Relaxed surfaces of Li2VCl6 (R-3)

Miller indices refer to the conventional cell with roughly a = 6.2 Å, c = 16.8 Å. A slab's termination, or an adsorbate's site, needn't be the most stable one. Unless it was free, the lattice is the bulk crystal's, which may come from another functional.

A (0001) slab (12 Cl, 4 Li and 2 V atoms, net moment 2 μB), relaxed in r2SCAN+rVV10:
18
Lattice="6.1106 0 0 3.0378 5.3068 0 0 0 22.9345" pbc="T T F"
Cl 4.199 0.116 7.27
Cl 7.01 1.735 7.268
Cl 3.952 3.762 7.279
V 6.073 0.111 8.622
Li 3.022 1.888 8.618
Li 6.051 3.641 8.592
Cl 5.122 1.773 9.949
Cl 1.84 0.101 9.962
Cl 8.168 3.793 9.963
Cl 3.949 0.258 12.985
Cl 1.12 1.93 12.972
Cl 3.941 3.544 12.972
Li 6.049 0.143 14.316
V 2.997 1.919 14.312
Li 6.058 3.696 14.342
Cl 2.061 0.296 15.666
Cl 4.872 1.914 15.665
Cl 2.046 3.575 15.655

A (10-17) slab (30 Cl, 10 Li and 5 V atoms, net moment 5 μB), relaxed in r2SCAN+rVV10:
45
Lattice="6.1148 0 0 3.0329 13.5895 0 0 0 27.2292" pbc="T T F"
Cl 4.089 12.548 7.361
Cl 4.281 0.562 7.876
Cl 0.962 1.992 8.633
Li 6.109 12.274 8.622
V 3.054 13.498 9.152
Cl 4.011 3.898 9.455
Cl 8.159 11.539 9.679
Li 3.086 1.64 9.859
Cl 7.285 5.377 10.139
Cl 4.91 13.049 10.493
Li 6.101 3.189 10.596
Cl 3.971 6.872 10.837
Cl 5.152 0.935 11.027
V 3.045 4.812 11.374
Cl 7.033 8.713 11.694
Cl 2.121 2.777 11.911
Li 6.103 6.438 12.084
Cl 4.183 10.193 12.401
Cl 4.924 4.262 12.59
Li 3.011 8.023 12.864
Cl 6.985 11.683 13.09
Cl 2.072 5.763 13.264
V 6.071 9.635 13.615
Cl 3.956 13.506 13.965
Cl 5.158 7.587 14.139
Li 3.018 11.246 14.365
Cl 4.186 1.418 14.639
Cl 7.96 9.076 14.828
Li 6.04 12.832 15.145
Cl 0.874 2.903 15.319
Cl 5.11 10.556 15.535
V 6.065 0.868 15.855
Cl 3.958 4.745 16.202
Cl 8.172 12.397 16.392
Li 3.009 2.491 16.633
Cl 7.233 6.22 16.737
Cl 1.825 0.303 17.09
Li 6.024 4.04 17.37
Cl 3.984 7.731 17.55
Cl 5.099 1.783 17.774
V 2.974 5.771 18.077
Cl 2.033 3.688 18.597
Li 6.034 6.995 18.607
Cl 4.829 5.118 19.353
Cl 1.939 6.721 19.868

A (11-29) slab (42 Cl, 14 Li and 7 V atoms, net moment 7 μB), relaxed in r2SCAN+rVV10:
63
Lattice="10.5762 0 0 -1.7479 10.8449 0 0 0 27.4905" pbc="T T F"
Cl 1.692 9.189 7.311
Cl 8.961 9.205 7.301
Cl 6.957 6.35 8.776
Cl 3.666 6.355 8.782
Cl 0.026 6.779 8.775
Li 7.339 8.719 8.927
V 0.032 9.212 8.899
Li 3.291 8.725 8.957
Cl 1.803 0.496 9.208
Cl 5.318 8.74 10.271
Cl 5.297 4.036 10.362
V 5.313 6.355 10.412
Cl 1.637 3.897 10.503
Cl 8.983 3.91 10.485
Li 1.693 6.435 10.489
Li 8.935 6.44 10.487
Cl 1.677 8.886 10.605
Cl 8.94 8.904 10.584
Cl 0.012 1.478 12.016
Cl 3.692 1.284 12.115
Cl 6.937 1.27 12.094
V 0.017 3.811 12.15
Li 3.545 3.836 12.139
Li 7.07 3.776 12.096
Cl 3.707 6.374 12.063
Cl 6.897 6.362 12.06
Cl 0.03 6.126 12.297
Cl 3.543 9.706 13.635
V 5.304 1.196 13.745
Li 8.848 1.19 13.734
Cl -0.101 9.517 13.728
Cl 7.204 9.534 13.709
Li 1.76 1.202 13.757
Cl 1.656 3.702 13.781
Cl 8.962 3.72 13.762
Cl 5.317 3.531 13.855
Cl 8.831 7.11 15.194
V 8.843 9.426 15.341
Cl 3.671 1.121 15.397
Cl 6.916 1.107 15.375
Cl 1.963 6.874 15.43
Cl 5.153 6.862 15.428
Li 5.315 9.401 15.351
Li 1.791 9.46 15.395
Cl 0.02 0.914 15.475
Cl -0.08 4.332 16.906
Cl 7.183 4.35 16.885
Li -0.075 6.797 17.004
Li 7.168 6.801 17.001
Cl -0.123 9.327 17.005
Cl 7.223 9.339 16.988
V 3.547 6.882 17.078
Cl 3.563 9.2 17.128
Cl 3.542 4.496 17.22
Cl 8.805 1.896 18.283
Li 5.569 4.511 18.533
V 8.828 4.024 18.592
Li 1.522 4.517 18.564
Cl 8.834 6.458 18.715
Cl 1.903 6.887 18.715
Cl 5.195 6.882 18.709
Cl -0.101 4.032 20.189
Cl 7.168 4.048 20.179

A (01-15) slab (24 Cl, 8 Li and 4 V atoms, net moment 4 μB), relaxed in r2SCAN+rVV10:
36
Lattice="6.1148 0 0 -2.9952 10.5326 0 0 0 27.1735" pbc="T T F"
Cl -0.96 10.004 7.309
Cl 1.919 8.497 8.085
Li 3.122 10.478 8.504
Cl -0.902 7.214 9.034
V 0.065 9.351 9.234
Cl 4.084 0.832 9.445
Cl 2.19 5.435 10.113
Li 3.119 7.78 10.241
Cl -1.794 10.035 10.474
Cl -1.122 4.074 11.008
Li 0.053 6.313 11.143
Cl 1.012 8.615 11.242
Cl 2.151 2.694 11.923
V 3.113 4.811 12.147
Cl 4.083 6.912 12.371
Cl 5.221 0.987 13.016
Li 0.063 3.318 13.113
Cl 1.238 5.55 13.25
Cl -1.084 10.129 13.924
Li 3.086 1.829 14.061
Cl 4.042 4.16 14.157
Cl 2.186 8.767 14.802
V 0.036 0.336 15.027
Cl 0.998 2.453 15.251
Cl -0.859 7.065 15.931
Li 0.101 9.366 16.03
Cl 4.271 1.073 16.165
Cl 1.948 5.644 16.7
Li 3.149 7.899 16.933
Cl -2.037 10.244 17.061
Cl -0.936 4.315 17.728
V 0.088 6.329 17.939
Cl 1.056 8.466 18.139
Li 3.147 5.202 18.67
Cl -1.765 7.182 19.088
Cl 1.114 5.675 19.864

A (0001) slab (18 Cl, 6 Li and 3 V atoms, net moment 3 μB), relaxed in r2SCAN+rVV10 with the first 9 atoms held:
27
Lattice="6.1106 0 0 3.0378 5.3068 0 0 0 28.6167" pbc="T T F"
Cl 3.944 0.256 12.975
Cl 1.121 1.934 12.964
Cl 3.945 3.54 12.962
Li 6.05 0.142 14.287
V 2.998 1.918 14.308
Li 6.058 3.695 14.329
Cl 2.053 3.581 15.642
Cl 2.052 0.297 15.654
Cl 4.876 1.903 15.653
Cl 4.199 0.116 7.27
Cl 7.01 1.735 7.268
Cl 3.952 3.762 7.279
V 6.073 0.111 8.622
Li 3.022 1.888 8.618
Li 6.051 3.641 8.592
Cl 5.122 1.773 9.949
Cl 1.84 0.101 9.962
Cl 8.168 3.793 9.963
Cl 3.939 0.044 18.654
Cl 6.986 2.064 18.667
Cl 4.157 3.736 18.655
Li 6.057 0.196 20.024
Li 2.975 1.949 19.999
V 6.034 3.725 19.994
Cl 2.045 0.074 21.337
Cl 5.098 2.102 21.348
Cl 7.909 3.72 21.347
